Relaxed surfaces of GdCsNi4Si4 (P4/mmm)

Miller indices refer to the conventional cell with roughly a = 4.0 Å, c = 11.5 Å. A slab's termination, or an adsorbate's site, needn't be the most stable one. Unless it was free, the lattice is the bulk crystal's, which may come from another functional.

A (225) slab (10 Cs, 10 Gd, 40 Ni and 40 Si atoms, net moment 0.5 μB), relaxed in r2SCAN with the first 35 atoms held:
100
Lattice="5.6378 0 0 2.8189 27.5596 0 0 0 28.676" pbc="T T F"
Gd 0 0 12.521
Ni 1.409 2.748 12.517
Ni 4.228 2.748 12.517
Ni 4.228 24.811 12.526
Ni 7.047 24.811 12.526
Si 2.819 17.399 13.035
Si 2.819 1.055 13.149
Cs 5.638 6.529 13.127
Si 2.819 12.004 13.104
Si 5.638 23.22 13.219
Ni 1.409 10.311 13.737
Ni 4.228 10.311 13.737
Gd 5.638 13.059 13.732
Ni 4.228 15.807 13.728
Ni 7.047 15.807 13.728
Si 5.638 2.898 14.246
Cs 5.638 19.588 14.338
Si 2.819 25.063 14.316
Si 2.819 8.719 14.43
Si 2.819 14.114 14.36
Ni 1.409 1.307 14.939
Ni 4.228 1.307 14.939
Ni 4.228 23.37 14.948
Ni 7.047 23.37 14.948
Gd 5.638 26.118 14.944
Cs 2.819 5.088 15.549
Si 5.638 10.562 15.527
Si 5.638 15.957 15.457
Si 2.819 21.778 15.641
Si 2.819 27.173 15.572
Ni 1.409 8.869 16.159
Ni 4.228 8.869 16.159
Gd 2.819 11.617 16.155
Ni 4.228 14.366 16.15
Ni 7.047 14.366 16.15
Si 2.819 14.932 8.239
Si 2.819 20.151 8.228
Gd 5.638 16.038 8.832
Cs 5.638 22.745 8.862
Ni 1.51 13.314 9.071
Ni 4.128 13.314 9.071
Ni 4.104 18.671 9.128
Ni 7.172 18.671 9.128
Si 5.638 0.371 9.416
Si 5.638 5.573 9.375
Si 2.819 16.929 9.581
Si 2.819 11.67 9.67
Gd 2.819 1.491 10.012
Cs 2.819 8.019 10.09
Ni 1.293 4.116 10.289
Ni 4.345 4.116 10.289
Ni 4.137 26.323 10.251
Ni 7.138 26.323 10.251
Si 5.638 2.38 10.731
Si 5.638 13.464 10.712
Si 5.638 18.95 10.652
Si 2.819 24.649 10.799
Ni 1.364 11.732 11.35
Ni 4.274 11.732 11.35
Gd 2.819 14.516 11.343
Ni 4.268 17.257 11.352
Ni 7.007 17.257 11.352
Si 2.819 4.408 11.825
Cs 2.819 21.091 11.914
Si 5.638 26.516 11.906
Si 5.638 10.095 12.022
Si 5.638 15.544 11.954
Si 2.819 1.525 16.674
Si 5.638 23.653 16.724
Si 5.638 12.66 16.774
Cs 2.819 18.091 16.763
Si 5.638 7.221 16.86
Ni 4.27 21.937 17.322
Ni 7.006 21.937 17.322
Gd 2.819 24.682 17.329
Ni 4.255 27.46 17.33
Ni 7.02 27.46 17.33
Si 2.819 9.2 17.948
Si 2.819 14.506 17.88
Si 5.638 20.242 18.024
Si 5.638 25.743 17.971
Cs 5.638 3.653 18.101
Ni 1.558 7.429 18.374
Ni 4.08 7.429 18.374
Ni 1.503 12.828 18.428
Ni 4.134 12.828 18.428
Gd 5.638 10.088 18.645
Si 5.638 0.028 19.043
Si 2.819 22.268 19.089
Si 2.819 5.919 19.296
Si 2.819 11.21 19.254
Ni 4.104 20.528 19.548
Ni 7.171 20.528 19.548
Ni 4.12 25.895 19.606
Ni 7.156 25.895 19.606
Cs 5.638 16.454 19.767
Gd 5.638 23.169 19.837
Si 2.819 19.046 20.448
Si 2.819 24.266 20.435
Cs 2.819 1.476 20.794
